Relaxed structures from a DFT study of Ti on B's site in free-standing monolayer h-BN

They can include metastable forms and reference structures, such as a clean host or a free molecule. Learned potentials proposed many of the starting structures, and made any amorphous part.

A slab (B143N144Ti, charge +1), relaxed in r2SCAN+rVV10:
288
Lattice="29.9931 0 0 -14.9966 25.9748 0 0 0 16" pbc="T T F"
Ti 0.011 0.018 6.944
N 0.005 1.609 7.824
N -13.609 25.181 7.808
N 13.617 25.181 7.785
B 2.572 0.001 8.126
B 27.426 0.001 8.087
N 27.487 1.453 8.148
B -1.28 2.233 8.128
B 1.284 2.233 8.147
N 14.999 23.079 8.128
B -13.707 23.753 8.099
B 13.711 23.753 8.079
N 2.51 1.453 8.184
B 14.998 21.626 8.346
N -12.478 23.065 8.33
N 12.48 23.064 8.292
N 11.217 25.252 8.295
B 24.966 0.005 8.425
N 24.988 1.448 8.44
B 3.767 2.177 8.416
B 26.228 2.177 8.366
N -1.261 3.638 8.381
N 1.263 3.637 8.398
N 13.747 20.917 8.436
B 12.486 21.619 8.427
B -11.224 23.798 8.405
B 11.225 23.798 8.351
N -11.216 25.252 8.351
B 5.027 0.005 8.492
N 5.005 1.447 8.505
N 3.755 3.612 8.536
N 26.239 3.612 8.489
B -2.516 4.353 8.517
B 0.001 4.356 8.467
B 2.516 4.352 8.548
N 11.243 20.915 8.543
N 16.247 20.917 8.453
B 17.508 21.62 8.463
N 9.99 23.084 8.487
N 8.737 25.254 8.528
B 22.482 0.002 8.606
N 22.491 1.445 8.616
B 6.259 2.171 8.631
B 23.734 2.171 8.561
N 23.741 3.61 8.62
B 24.984 4.336 8.61
N 0 5.778 8.639
N 12.498 18.756 8.644
N 14.997 18.755 8.616
B 11.243 19.469 8.637
B 13.746 19.469 8.567
B 16.247 19.47 8.582
N -11.243 20.915 8.59
B -9.99 21.637 8.622
B 9.99 21.636 8.562
N -9.991 23.085 8.552
N 7.495 23.088 8.643
B -8.737 23.808 8.625
B 8.736 23.808 8.551
N -8.738 25.254 8.604
B 7.51 0.002 8.684
B 19.989 0.001 8.726
N 7.501 1.445 8.693
N 19.994 1.444 8.731
B 21.239 2.168 8.692
N 6.252 3.61 8.686
N 21.243 3.609 8.726
B 5.008 4.335 8.665
B 22.488 4.333 8.708
N -2.505 5.779 8.663
N 2.505 5.779 8.691
N 24.992 5.772 8.712
B -1.254 6.502 8.712
B 1.253 6.502 8.725
B 26.236 6.501 8.741
B 12.497 17.311 8.735
B 14.996 17.31 8.716
N 9.997 18.756 8.72
N 17.495 18.757 8.67
B -11.244 19.47 8.676
B 8.745 19.476 8.73
N -8.748 20.923 8.723
N 8.746 20.922 8.66
B 7.493 21.643 8.691
N -7.497 23.088 8.718
B 6.242 23.81 8.692
N -6.245 25.254 8.749
N 6.244 25.254 8.673
B 10.003 0.001 8.793
B 12.499 0.001 8.845
B 14.996 0.001 8.849
B 17.494 0.001 8.807
N 9.998 1.444 8.797
N 12.497 1.444 8.845
N 14.996 1.444 8.847
N 17.495 1.444 8.806
B 8.754 2.167 8.763
B 11.25 2.166 8.832
B 16.245 2.166 8.835
B 18.742 2.166 8.78
N 8.749 3.609 8.793
N 16.246 3.608 8.849
N 18.745 3.608 8.801
B 7.505 4.333 8.773
B 10.001 4.331 8.842
B 17.494 4.33 8.84
B 19.991 4.331 8.786
N 5.001 5.772 8.761
N 7.5 5.772 8.83
N 19.994 5.772 8.826
N 22.493 5.772 8.772
B 3.757 6.501 8.777
B 6.253 6.496 8.833
B 21.241 6.495 8.827
B 23.739 6.496 8.783
N -3.752 7.936 8.839
N -1.251 7.935 8.828
N 1.25 7.935 8.839
B 13.747 15.149 8.829
B 16.246 15.149 8.834
N 11.248 16.594 8.797
N 13.747 16.594 8.76
N 16.246 16.594 8.768
N 18.744 16.595 8.82
B -9.997 17.312 8.826
B 9.996 17.312 8.793
B 17.496 17.311 8.754
N -9.998 18.757 8.764
N 7.499 18.759 8.81
B -8.746 19.477 8.783
B 6.247 19.48 8.827
N -6.25 20.924 8.835
N 6.249 20.924 8.773
B -7.495 21.643 8.759
B 4.997 21.645 8.8
N -4.999 23.089 8.826
N 2.5 23.089 8.845
N 4.998 23.089 8.762
B -6.243 23.81 8.765
B -3.747 23.811 8.846
B 3.746 23.81 8.794
N -3.748 25.254 8.83
N 1.249 25.254 8.839
N 3.748 25.254 8.775
B 13.748 2.166 8.854
N 11.248 3.608 8.85
N 13.747 3.608 8.867
B 12.499 4.33 8.873
B 14.997 4.33 8.871
N 9.998 5.772 8.876
N 12.497 5.772 8.896
N 14.996 5.772 8.891
N 17.495 5.772 8.866
B 8.751 6.495 8.878
B 11.249 6.495 8.902
B 13.747 6.494 8.906
B 16.246 6.494 8.892
B 18.744 6.495 8.865
N 3.751 7.936 8.869
N 6.25 7.935 8.898
N 8.749 7.936 8.919
N 11.248 7.936 8.927
N 13.747 7.937 8.925
N 16.246 7.937 8.913
N 18.745 7.936 8.897
N 21.244 7.936 8.877
N 23.743 7.935 8.857
B -2.502 8.66 8.876
B 0 8.66 8.877
B 2.502 8.66 8.894
B 5.002 8.66 8.915
B 7.501 8.659 8.93
B 10 8.659 8.936
B 12.498 8.658 8.933
B 14.996 8.658 8.925
B 17.495 8.658 8.915
B 19.993 8.658 8.904
B 22.492 8.658 8.893
B 24.99 8.66 8.883
N -5 10.099 8.944
N 12.497 10.101 8.941
N 14.996 10.101 8.931
N 17.495 10.101 8.928
N 19.995 10.101 8.931
N 22.494 10.1 8.937
B 11.248 10.823 8.946
B 13.747 10.822 8.932
B 16.246 10.822 8.926
B 18.744 10.822 8.931
B 21.243 10.822 8.944
N 11.248 12.266 8.934
N 13.747 12.266 8.915
N 16.246 12.266 8.913
N 18.745 12.266 8.929
B 9.999 12.987 8.937
B 12.497 12.986 8.908
B 14.996 12.986 8.897
B 17.495 12.986 8.908
B 19.994 12.986 8.936
N 9.999 14.431 8.905
N 12.498 14.431 8.868
N 14.996 14.43 8.855
N 17.495 14.43 8.874
N 19.994 14.43 8.915
B 11.248 15.15 8.858
B 18.745 15.15 8.872
B -8.749 15.15 8.926
B 8.748 15.15 8.908
N -8.749 16.595 8.89
N 6.25 16.595 8.929
N 8.749 16.594 8.859
B -7.499 17.315 8.904
B 4.999 17.316 8.941
B 7.498 17.315 8.867
N -7.5 18.759 8.859
N -5.001 18.76 8.938
N 5 18.76 8.896
B -6.248 19.48 8.879
B -3.75 19.481 8.946
B 3.749 19.481 8.91
N -3.751 20.925 8.909
N -1.25 20.925 8.941
N 1.25 20.925 8.926
N 3.75 20.924 8.866
B -4.998 21.645 8.858
B -2.499 21.646 8.912
B 0 21.646 8.92
B 2.499 21.646 8.88
N -2.5 23.089 8.881
N 0 23.089 8.888
B -1.249 23.811 8.877
B 1.249 23.81 8.858
N -1.25 25.254 8.859
N -2.5 10.098 8.951
N 0 10.097 8.957
N 2.5 10.098 8.964
N 5 10.099 8.967
N 7.499 10.1 8.963
N 9.998 10.101 8.953
B -6.251 10.822 8.959
B -3.751 10.822 8.972
B -1.251 10.822 8.982
B 1.25 10.822 8.987
B 3.751 10.822 8.987
B 6.25 10.823 8.978
B 8.75 10.823 8.963
N -6.25 12.264 8.987
N -3.75 12.263 9.012
N -1.25 12.262 9.027
N 1.25 12.263 9.029
N 3.75 12.264 9.018
N 6.25 12.265 8.994
N 8.749 12.266 8.964
N 21.244 12.265 8.957
B -7.5 12.986 8.973
B -5 12.986 9.007
B -2.501 12.986 9.032
B 0 12.986 9.041
B 2.5 12.986 9.033
B 5 12.987 9.009
B 7.499 12.987 8.974
N -7.5 14.43 8.967
N -5 14.43 9.014
N -2.501 14.429 9.046
N 2.5 14.429 9.041
N 5 14.43 9.004
N 7.499 14.43 8.955
B -6.25 15.151 8.982
B -3.75 15.151 9.028
B 1.25 15.151 9.047
B 3.75 15.152 9.016
B 6.249 15.151 8.965
N -6.251 16.595 8.959
N -3.751 16.595 9.013
N -1.25 16.595 9.04
N 1.25 16.595 9.033
N 3.751 16.595 8.992
B -5 17.316 8.972
B -2.5 17.316 9.016
B 0 17.317 9.026
B 2.5 17.317 8.999
N -2.501 18.76 8.987
N 0 18.76 8.997
N 2.501 18.76 8.963
B -1.25 19.481 8.977
B 1.25 19.481 8.964
N 0 14.429 9.056
B -1.25 15.151 9.051

A slab (B80N81Ti, net moment 1 μB), relaxed in rev-vdW-DF2:
162
Lattice="22.5838 0 0 -11.2919 19.5581 0 0 0 16" pbc="T T F"
Ti 0 0.001 7.02
N 0 1.643 7.906
N -9.869 18.737 7.906
N 9.869 18.737 7.905
B -1.271 2.235 8.239
B 1.271 2.235 8.239
B -9.992 17.34 8.238
B 9.992 17.34 8.237
B -8.721 19.542 8.239
B 8.721 19.542 8.237
N 2.518 1.454 8.293
N 20.066 1.454 8.292
N 11.292 16.651 8.291
B 3.764 2.173 8.535
B 18.819 2.173 8.534
N -1.267 3.652 8.533
N 1.267 3.652 8.534
B 11.292 15.211 8.534
N -8.763 16.635 8.532
N 8.763 16.635 8.531
N -7.495 18.829 8.533
N 7.495 18.829 8.531
N 17.563 1.45 8.649
B 0 4.363 8.606
N 10.038 14.485 8.649
N 12.546 14.485 8.65
B -7.514 17.377 8.605
B 7.513 17.377 8.603
B 5.036 0.001 8.666
B 17.548 0.001 8.665
N 5.02 1.45 8.65
N 3.766 3.623 8.651
N 18.818 3.623 8.65
B -2.518 4.361 8.667
B 2.518 4.361 8.668
B -8.774 15.197 8.666
B 8.774 15.197 8.665
B 7.532 0.001 8.848
B 15.051 0.001 8.847
N 7.527 1.45 8.835
N 15.057 1.45 8.833
B 6.273 2.174 8.762
B 16.311 2.174 8.761
N 6.274 3.622 8.791
N 16.31 3.622 8.79
B 5.019 4.345 8.763
B 17.565 4.345 8.762
N -2.513 5.802 8.796
N 0 5.802 8.767
N 2.513 5.802 8.797
N 5.019 5.794 8.836
N 17.565 5.794 8.836
B -1.256 6.523 8.824
B 1.256 6.523 8.825
N 8.784 12.315 8.834
N 11.292 12.314 8.79
N 13.8 12.315 8.835
B -7.527 13.034 8.849
B 7.527 13.034 8.848
B 10.038 13.039 8.762
B 12.545 13.039 8.762
N -7.524 14.481 8.795
N 7.524 14.48 8.794
B -6.271 15.209 8.823
B 6.271 15.209 8.821
N -6.267 16.657 8.765
N 6.267 16.657 8.763
B -5.014 17.384 8.823
B 5.014 17.384 8.821
N -5.01 18.834 8.795
N 5.01 18.834 8.793
B 10.038 0.001 8.919
B 12.546 0.001 8.918
N 10.037 1.45 8.906
N 12.547 1.45 8.906
B 8.782 2.174 8.875
B 11.292 2.174 8.908
B 13.802 2.174 8.875
N 8.782 3.622 8.877
N 11.292 3.622 8.903
N 13.801 3.622 8.876
B 7.528 4.346 8.851
B 10.037 4.346 8.896
B 12.547 4.346 8.896
B 15.056 4.346 8.851
N 7.528 5.795 8.877
N 10.037 5.795 8.9
N 12.547 5.795 8.9
N 15.056 5.795 8.877
B -3.767 6.523 8.85
B 3.767 6.523 8.85
B 6.273 6.518 8.877
B 8.783 6.519 8.897
B 11.292 6.519 8.903
B 13.801 6.519 8.897
B 16.31 6.518 8.877
N -3.765 7.97 8.908
N -1.255 7.97 8.902
N 1.255 7.97 8.902
N 3.765 7.97 8.908
N 6.274 7.967 8.908
N 8.783 7.968 8.904
N 11.292 7.968 8.901
N 13.801 7.968 8.904
N 16.31 7.967 8.908
B -5.02 8.693 8.921
B -2.51 8.693 8.925
B 0 8.693 8.924
B 2.51 8.693 8.925
B 5.02 8.693 8.921
B 7.528 8.692 8.909
B 10.037 8.693 8.897
B 12.546 8.693 8.897
B 15.055 8.692 8.91
N -5.019 10.141 8.939
N 5.019 10.141 8.938
N 7.529 10.141 8.908
N 10.038 10.141 8.877
N 12.546 10.141 8.877
N 15.055 10.141 8.908
B -6.274 10.864 8.921
B 6.274 10.864 8.92
B 8.783 10.866 8.876
B 11.292 10.866 8.851
B 13.8 10.866 8.877
N -6.273 12.312 8.907
N 6.273 12.312 8.906
B -5.018 13.038 8.924
B 5.018 13.038 8.923
N -5.018 14.486 8.901
N 5.018 14.486 8.899
B -3.763 15.211 8.923
B 3.763 15.211 8.921
N -3.762 16.66 8.9
N 3.762 16.66 8.899
B -2.508 17.385 8.923
B 2.508 17.385 8.922
N -2.507 18.834 8.905
N 0 18.834 8.936
N 2.507 18.834 8.904
N -2.51 10.141 8.957
N 0 10.141 8.961
N 2.51 10.141 8.956
B -3.764 10.865 8.953
B -1.255 10.866 8.968
B 1.255 10.866 8.968
B 3.764 10.865 8.953
N -3.764 12.314 8.956
N -1.255 12.314 8.979
N 1.255 12.314 8.978
N 3.764 12.314 8.955
B -2.509 13.039 8.967
B 0 13.039 8.98
B 2.509 13.039 8.966
N -2.509 14.487 8.96
N 0 14.488 8.978
N 2.509 14.487 8.959
B -1.255 15.212 8.966
B 1.255 15.212 8.966
N -1.254 16.661 8.955
N 1.254 16.661 8.954
B 0 17.386 8.951

A slab (B143N144Ti, net moment 1 μB), relaxed in r2SCAN+rVV10:
288
Lattice="29.9931 0 0 -14.9966 25.9748 0 0 0 16" pbc="T T F"
Ti 0 0 6.968
N 0 1.643 7.844
N -13.574 25.153 7.844
N 13.574 25.153 7.844
N 2.508 1.448 8.236
N 27.485 1.448 8.236
B -1.266 2.228 8.184
B 1.266 2.228 8.184
N 14.997 23.078 8.236
B -13.7 23.765 8.184
B 13.7 23.764 8.184
B -12.434 25.957 8.184
B 12.434 25.957 8.184
B 3.75 2.165 8.488
B 26.243 2.165 8.487
N -1.263 3.639 8.486
N 1.263 3.639 8.486
B 14.997 21.645 8.488
N -12.476 23.062 8.486
N 12.476 23.062 8.486
N -11.214 25.249 8.486
N 11.214 25.249 8.486
B 5.017 0 8.626
B 24.977 0 8.625
N 5.001 1.445 8.609
N 24.992 1.445 8.609
N 3.752 3.609 8.61
N 26.241 3.609 8.609
B -2.509 4.344 8.625
B 0 4.347 8.561
B 2.509 4.344 8.626
N 13.747 20.921 8.609
N 16.246 20.921 8.609
B -12.488 21.63 8.626
B 12.488 21.63 8.625
B -11.232 23.801 8.561
B 11.232 23.801 8.56
B 6.248 2.165 8.734
B 23.745 2.165 8.733
B 4.999 4.328 8.734
B 24.994 4.328 8.733
N 0 5.78 8.73
B 13.748 19.481 8.734
B 16.245 19.481 8.734
N -9.991 23.085 8.729
N 9.991 23.085 8.729
B 7.503 0.001 8.829
B 22.49 0.001 8.828
N 7.497 1.444 8.817
N 22.496 1.444 8.816
N 6.249 3.608 8.768
N 23.744 3.608 8.767
B 7.498 4.329 8.846
B 22.495 4.329 8.845
N -2.504 5.78 8.763
N 2.504 5.78 8.764
N 4.999 5.771 8.817
N 24.994 5.771 8.816
B -3.752 6.497 8.828
B -1.251 6.498 8.794
B 1.251 6.498 8.794
B 3.752 6.497 8.829
B 14.997 17.317 8.846
N 12.498 18.76 8.816
N 14.997 18.759 8.767
N 17.495 18.76 8.816
B -11.246 19.477 8.828
B 11.246 19.477 8.828
N -11.243 20.917 8.763
N 11.243 20.917 8.763
B -9.995 21.642 8.794
B 9.995 21.642 8.793
B -8.744 23.809 8.794
B 8.744 23.809 8.793
N -8.739 25.253 8.763
N 8.739 25.253 8.762
B 9.999 0.001 8.93
B 19.994 0.001 8.93
N 9.997 1.444 8.921
N 19.996 1.444 8.921
B 8.747 2.165 8.875
B 11.247 2.165 8.947
B 18.747 2.165 8.946
B 21.246 2.165 8.874
N 8.747 3.608 8.882
N 11.247 3.608 8.946
N 18.746 3.608 8.945
N 21.246 3.608 8.881
B 9.997 4.329 8.922
B 19.996 4.329 8.921
N 7.498 5.771 8.882
N 9.997 5.772 8.934
N 19.996 5.772 8.933
N 22.495 5.771 8.881
B 6.248 6.492 8.876
B 8.747 6.493 8.922
B 21.246 6.493 8.921
B 23.745 6.492 8.874
N -3.751 7.938 8.899
N -1.25 7.938 8.883
N 1.25 7.938 8.884
N 3.751 7.938 8.9
N 6.248 7.936 8.922
N 8.748 7.936 8.946
N 21.245 7.936 8.945
N 23.745 7.936 8.921
B -5 8.659 8.93
B -2.5 8.659 8.917
B 0 8.659 8.911
B 2.5 8.659 8.918
B 5 8.659 8.931
B 7.498 8.657 8.948
B 22.495 8.657 8.946
N 12.498 14.431 8.946
N 14.997 14.431 8.934
N 17.496 14.431 8.945
B 11.248 15.153 8.947
B 13.747 15.153 8.922
B 16.246 15.153 8.922
B 18.745 15.153 8.947
N 11.248 16.596 8.922
N 13.747 16.596 8.882
N 16.246 16.596 8.882
N 18.745 16.596 8.921
B -9.998 17.315 8.93
B 9.998 17.315 8.931
B 12.498 17.318 8.875
B 17.495 17.318 8.875
N -9.997 18.758 8.898
N 9.997 18.758 8.899
B -8.748 19.48 8.917
B 8.748 19.48 8.917
N -8.747 20.923 8.883
N 8.747 20.923 8.883
B -7.498 21.645 8.91
B 7.498 21.645 8.91
N -7.497 23.088 8.883
N 7.497 23.088 8.882
B -6.248 23.811 8.917
B 6.248 23.811 8.916
N -6.247 25.254 8.899
N 6.247 25.254 8.898
B 12.497 0 8.978
B 14.997 0 8.992
B 17.496 0 8.978
N 12.497 1.443 8.97
N 14.997 1.443 8.984
N 17.497 1.443 8.97
B 13.747 2.165 8.977
B 16.247 2.165 8.977
N 13.747 3.608 8.973
N 16.247 3.608 8.973
B 12.497 4.329 8.962
B 14.997 4.329 8.974
B 17.496 4.329 8.962
N 12.497 5.772 8.964
N 14.997 5.772 8.973
N 17.496 5.772 8.964
B 11.247 6.493 8.955
B 13.747 6.494 8.971
B 16.246 6.494 8.971
B 18.746 6.493 8.955
N 11.247 7.937 8.964
N 13.747 7.937 8.973
N 16.246 7.937 8.973
N 18.746 7.937 8.964
B 9.997 8.658 8.962
B 12.497 8.658 8.972
B 14.997 8.658 8.974
B 17.496 8.658 8.971
B 19.996 8.658 8.961
N -4.999 10.101 8.966
N -2.5 10.101 8.963
N 0 10.101 8.962
N 2.5 10.101 8.964
N 4.999 10.101 8.967
N 7.498 10.101 8.971
N 9.998 10.101 8.973
N 12.497 10.101 8.974
N 14.997 10.101 8.973
N 17.496 10.101 8.973
N 19.995 10.101 8.972
N 22.495 10.101 8.97
B -6.249 10.823 8.978
B -3.75 10.823 8.978
B -1.25 10.823 8.978
B 1.25 10.823 8.978
B 3.75 10.823 8.979
B 6.249 10.823 8.979
B 8.748 10.822 8.978
B 11.247 10.823 8.975
B 13.747 10.823 8.971
B 16.246 10.823 8.971
B 18.746 10.823 8.974
B 21.245 10.822 8.976
N -6.249 12.266 8.994
N -3.749 12.266 9.001
N -1.25 12.266 9.004
N 1.25 12.266 9.005
N 3.749 12.266 9.002
N 6.249 12.266 8.995
N 8.748 12.266 8.985
N 11.248 12.266 8.973
N 13.747 12.266 8.964
N 16.246 12.266 8.964
N 18.745 12.266 8.973
N 21.245 12.266 8.984
B -7.499 12.987 8.992
B -4.999 12.987 9.003
B -2.5 12.987 9.01
B 0 12.987 9.012
B 2.5 12.987 9.011
B 4.999 12.987 9.004
B 7.499 12.987 8.993
B 9.998 12.988 8.978
B 12.497 12.988 8.962
B 14.997 12.988 8.955
B 17.496 12.988 8.962
B 19.995 12.988 8.977
N -7.499 14.43 8.994
N -4.999 14.43 9.012
N -2.5 14.43 9.022
N 0 14.43 9.025
N 2.5 14.43 9.023
N 4.999 14.43 9.013
N 7.499 14.43 8.995
N 9.998 14.431 8.971
N 19.995 14.431 8.97
B -8.748 15.152 8.978
B -6.249 15.152 9.003
B -3.749 15.152 9.019
B -1.25 15.152 9.027
B 1.25 15.152 9.027
B 3.749 15.152 9.02
B 6.249 15.152 9.004
B 8.748 15.152 8.979
N -8.748 16.595 8.966
N -6.249 16.595 9.001
N -3.749 16.595 9.022
N -1.25 16.595 9.031
N 1.25 16.595 9.032
N 3.749 16.595 9.022
N 6.249 16.595 9.001
N 8.748 16.595 8.967
B -7.499 17.316 8.978
B -4.999 17.317 9.01
B -2.5 17.317 9.027
B 0 17.317 9.032
B 2.5 17.317 9.027
B 4.999 17.317 9.01
B 7.499 17.316 8.979
N -7.498 18.759 8.963
N -4.999 18.76 9.004
N -2.5 18.76 9.025
N 0 18.76 9.031
N 2.5 18.76 9.025
N 4.999 18.76 9.004
N 7.498 18.759 8.963
B -6.249 19.481 8.977
B -3.749 19.481 9.012
B -1.25 19.481 9.027
B 1.25 19.481 9.027
B 3.749 19.481 9.012
B 6.249 19.481 8.978
N -6.249 20.924 8.961
N -3.749 20.924 9.004
N -1.25 20.924 9.022
N 1.25 20.924 9.022
N 3.749 20.924 9.004
N 6.249 20.924 8.961
B -4.999 21.646 8.977
B -2.5 21.646 9.01
B 0 21.646 9.019
B 2.5 21.646 9.01
B 4.999 21.646 8.977
N -4.999 23.089 8.963
N -2.499 23.089 9.001
N 0 23.089 9.012
N 2.5 23.089 9.001
N 4.999 23.089 8.963
B -3.749 23.811 8.978
B -1.25 23.811 9.003
B 1.25 23.811 9.003
B 3.749 23.811 8.978
N -3.749 25.254 8.966
N -1.25 25.254 8.994
N 1.25 25.254 8.994
N 3.749 25.254 8.966

A slab (B80N81Ti, charge -1, net moment 2 μB), relaxed in rev-vdW-DF2:
162
Lattice="22.5838 0 0 -11.2919 19.5581 0 0 0 16" pbc="T T F"
N -5.019 10.141 6.946
N -2.509 10.141 6.915
N 0 10.141 6.914
N 2.51 10.141 6.937
B -3.764 10.865 6.92
B -1.254 10.864 6.899
B 1.255 10.864 6.91
B 3.764 10.865 6.949
N -3.764 12.314 6.908
N -1.254 12.314 6.877
N 1.255 12.314 6.888
N 3.764 12.314 6.937
B -2.51 13.039 6.89
B 0.001 13.038 6.878
B 2.511 13.039 6.91
N -2.509 14.487 6.895
N 0.001 14.487 6.877
N 2.51 14.487 6.915
B -3.765 15.212 6.943
B -1.255 15.212 6.89
B 1.256 15.212 6.9
N -1.254 16.661 6.909
N 1.255 16.661 6.917
B 0.001 17.385 6.921
N 0 18.834 6.948
B 10.037 0 6.975
B 12.548 0 6.977
N 10.036 1.449 7.003
N 12.547 1.449 7.001
B 8.778 2.171 7.047
B 11.292 2.172 7.006
B 13.805 2.172 7.042
N 11.291 3.622 7.02
N 13.802 3.621 7.046
B 10.035 4.345 7.036
B 12.548 4.345 7.029
N 10.036 5.795 7.037
N 12.546 5.795 7.028
N 15.057 5.794 7.046
B 8.78 6.519 7.046
B 11.291 6.52 7.032
B 13.803 6.519 7.029
B 16.314 6.516 7.041
N -3.764 7.969 6.989
N -1.255 7.969 6.992
N 1.255 7.968 7.005
N 3.764 7.968 7.018
N 6.272 7.967 7.031
N 8.782 7.968 7.039
N 11.291 7.969 7.037
N 13.801 7.969 7.02
N 16.311 7.967 7
B -5.018 8.692 6.976
B -2.508 8.691 6.962
B 0 8.69 6.968
B 2.509 8.691 6.984
B 5.017 8.692 7.007
B 7.527 8.693 7.032
B 10.036 8.695 7.046
B 12.546 8.695 7.035
B 15.056 8.693 7.005
N 5.019 10.141 6.979
N 7.528 10.142 7.031
N 15.055 10.142 7.001
B -6.273 10.866 6.974
B 6.273 10.867 7.008
B 13.8 10.87 7.046
N -6.273 12.313 6.982
N 6.273 12.314 7.018
B -5.019 13.039 6.95
B 5.02 13.04 6.984
N -5.018 14.487 6.971
N 5.018 14.487 7.005
B 3.766 15.213 6.969
N -3.763 16.66 6.971
N 3.763 16.66 6.994
B -2.51 17.385 6.951
B 2.511 17.385 6.964
N -2.508 18.834 6.983
N 2.509 18.834 6.99
B 7.527 -0.001 7.057
B 15.057 -0.001 7.063
N 7.525 1.448 7.088
N 15.058 1.449 7.084
N 8.781 3.621 7.057
N 16.311 3.621 7.139
B 7.522 4.343 7.093
B 15.06 4.344 7.075
N -2.512 5.8 7.12
N 2.51 5.799 7.144
N 5.016 5.792 7.113
N 7.526 5.794 7.069
N 17.566 5.793 7.083
B -3.762 6.518 7.061
B -1.254 6.518 7.088
B 1.254 6.518 7.1
B 3.761 6.518 7.09
B 6.269 6.516 7.069
N 10.037 10.143 7.068
N 12.546 10.143 7.056
B 8.783 10.871 7.069
B 11.292 10.872 7.092
N 8.784 12.317 7.112
N 13.8 12.317 7.086
B -7.528 13.039 7.056
B 7.528 13.042 7.09
N -7.524 14.482 7.106
N 7.525 14.485 7.145
B -6.273 15.212 7.064
B 6.274 15.213 7.101
N -6.268 16.657 7.123
B -5.019 17.385 7.065
B 5.02 17.385 7.089
N -5.012 18.833 7.107
N 5.013 18.833 7.122
B 6.264 2.17 7.177
B 16.318 2.17 7.168
N 6.271 3.621 7.158
B 5.01 4.339 7.192
B 17.572 4.341 7.167
N 0 5.8 7.157
N 11.292 12.317 7.158
B 10.039 13.049 7.191
B 12.545 13.048 7.176
N 6.268 16.658 7.158
N 5.017 1.448 7.29
N 17.565 1.449 7.286
N 3.763 3.62 7.307
N 18.819 3.622 7.285
B 2.507 4.35 7.287
B -2.51 4.353 7.264
B -0.001 4.353 7.334
N 10.038 14.489 7.307
N 12.547 14.489 7.289
B -8.776 15.207 7.254
B 8.779 15.212 7.287
B -7.52 17.38 7.301
B 7.522 17.382 7.335
B -6.266 19.555 7.254
B 6.267 19.555 7.266
B 3.749 2.164 7.425
B 18.831 2.167 7.413
N -1.266 3.649 7.404
N 1.262 3.645 7.42
B 11.293 15.229 7.424
N -8.763 16.637 7.382
N 8.766 16.643 7.421
N -7.498 18.828 7.383
N 7.499 18.83 7.405
N 2.515 1.449 7.673
N 20.065 1.454 7.671
B -1.256 2.222 7.735
B 1.245 2.212 7.738
N 11.295 16.656 7.672
B -9.991 17.361 7.721
B 9.999 17.374 7.738
B -8.738 19.53 7.721
B 8.74 19.535 7.736
N -0.01 1.631 8.089
N -9.867 18.735 8.068
N 9.875 18.751 8.089
Ti -11.271 19.547 9.123
